Relaxed surfaces of AuCs4Fe3Al3H18 (P2/m)

Miller indices refer to the conventional cell with roughly a = 7.6 Å, b = 14.7 Å, c = 4.4 Å, beta = 108.0°. A slab's termination, or an adsorbate's site, needn't be the most stable one. Unless it was free, the lattice is the bulk crystal's, which may come from another functional.

A (010) slab (3 Al, 1 Au, 4 Cs, 3 Fe and 18 H atoms), relaxed in r2SCAN+rVV10 with the first 11 atoms held:
29
Lattice="4.3588 0 0 2.0743 7.2467 0 0 0 29.8375" pbc="T T F"
H 4.114 2.927 12.016
H 2.319 4.319 12.016
H 2.301 2.312 13.124
Al 1.037 3.623 13.082
Fe 3.217 3.623 13.132
H 4.132 4.935 13.124
Cs 0 0 13.517
H 4.149 2.95 14.235
H 2.284 4.297 14.235
Au 2.179 0 16.832
Cs 3.217 3.623 16.832
H 3.463 0.637 8.34
H 2.971 6.609 8.34
Cs 3.217 3.623 9.316
Fe 0 0 9.495
Al 2.179 0 9.474
H 0.91 1.324 9.496
H 5.523 5.923 9.496
H 3.446 0.661 10.622
H 2.987 6.586 10.622
H 4.167 2.968 19.451
H 2.266 4.279 19.451
Cs 0 0 19.82
Fe 3.217 3.623 20.546
H 2.306 2.304 20.558
H 4.127 4.943 20.558
Al 1.037 3.623 20.68
H 4.08 2.958 21.71
H 2.353 4.288 21.71

A (100) slab (6 Al, 2 Au, 8 Cs, 6 Fe and 36 H atoms), relaxed in r2SCAN+rVV10 with the first 26 atoms held:
58
Lattice="4.3588 0 0 0 15.0037 0 0 0 29.8809" pbc="T T F"
H 2.978 6.362 12.469
H 2.978 8.642 12.469
Au 4.254 0 13.125
Cs 2.074 3.315 13.125
Fe 2.074 7.502 13.125
Al 4.254 7.502 13.125
Cs 2.074 11.689 13.125
H 1.171 6.362 13.781
H 1.171 8.642 13.781
H 2.986 7.502 14.444
H 0.017 3.708 15.437
H 0.017 11.296 15.437
H 1.864 2.597 16.075
H 1.829 4.816 16.052
H 1.829 10.188 16.052
H 1.864 12.407 16.075
Cs 0.932 0 16.748
Fe 0.932 3.699 16.748
Al 3.112 3.75 16.748
Cs 0.932 7.502 16.748
Fe 0.932 11.304 16.748
Al 3.112 11.254 16.748
H 0 2.597 17.422
H 0.035 4.816 17.444
H 0.035 10.188 17.444
H 0 12.407 17.422
H 2.846 4.109 8.204
H 2.846 10.895 8.204
H 0.24 2.826 8.443
H 0.24 12.178 8.443
H 0.254 4.975 9.216
H 0.254 10.028 9.216
Al 1.534 3.7 9.37
Al 1.534 11.304 9.37
Fe 3.712 3.672 9.468
Cs 2.931 7.502 9.53
Fe 3.712 11.332 9.468
H 2.793 2.38 9.717
H 2.793 12.624 9.717
Cs 0.6 0 9.798
H 2.796 4.525 10.448
H 2.796 10.479 10.448
H 0.281 3.232 10.69
H 0.281 11.772 10.69
H 1.15 7.502 11.813
H 1.859 3.705 18.057
H 1.859 11.298 18.057
H 3.09 7.502 19.093
Au 2.817 0 19.745
H 0.573 6.38 19.722
H 0.573 8.624 19.722
Cs 4.336 3.396 20.292
Cs 4.336 11.608 20.292
Fe 4.023 7.502 20.394
Al 1.843 7.502 20.473
H 3.131 6.354 21.073
H 3.131 8.65 21.073
H 0.539 7.502 21.723
